Relaxed structures: F-43m ZnS(110) on F-43m GaN(110)

2 cells of ZnS(110) on 3 of GaN(110), with [001] along [1-1-2]; the film is strained by +2.5% and +2.5% in the plane and −1.6% along its normal. The learned potential PET-MAD placed the film on the substrate, for up to three pairs of terminations. DFT then relaxed up to 6 Å on each side of the interface, with the rest of the substrate held and the rest of the film rigid, and the same atoms of each slab alone.

The strained slab of F-43m ZnS(110) alone (20 S and 20 Zn atoms), relaxed in r2SCAN+rVV10:
40
Lattice="3.1795 4.4965 0 -6.359 4.4965 0 0 0 30.24" pbc="T T F"
S 0.301 2.803 6.633
S -2.878 5.051 6.633
Zn -1.881 3.089 7.17
Zn -5.061 5.337 7.17
Zn 1.079 3.899 8.514
Zn -2.101 6.148 8.514
S 0.263 6.117 8.591
S -2.916 8.366 8.591
S 0.272 2.755 10.438
S -2.908 5.003 10.438
Zn -2.097 2.777 10.476
Zn -5.276 5.025 10.476
Zn 1.075 3.891 12.318
Zn -2.105 6.139 12.318
S 0.26 6.112 12.318
S -2.919 8.36 12.318
S 0.26 2.739 14.186
Zn -2.104 2.767 14.186
Zn -5.284 5.015 14.186
S -2.919 4.988 14.186
Zn 1.075 3.891 16.053
Zn -2.105 6.139 16.053
S 0.26 6.112 16.054
S -2.919 8.36 16.054
S 0.26 2.739 17.921
Zn -2.104 2.767 17.921
Zn -5.284 5.015 17.921
S -2.919 4.988 17.921
Zn 1.082 3.9 19.762
Zn -2.097 6.149 19.762
S 0.271 6.127 19.803
S -2.908 8.375 19.803
S 0.263 2.745 21.649
S -2.917 4.993 21.649
Zn -2.102 2.775 21.725
Zn -5.281 5.023 21.725
Zn 1.298 4.212 23.07
Zn -1.882 6.46 23.07
S 0.301 6.174 23.607
S -2.879 8.422 23.607
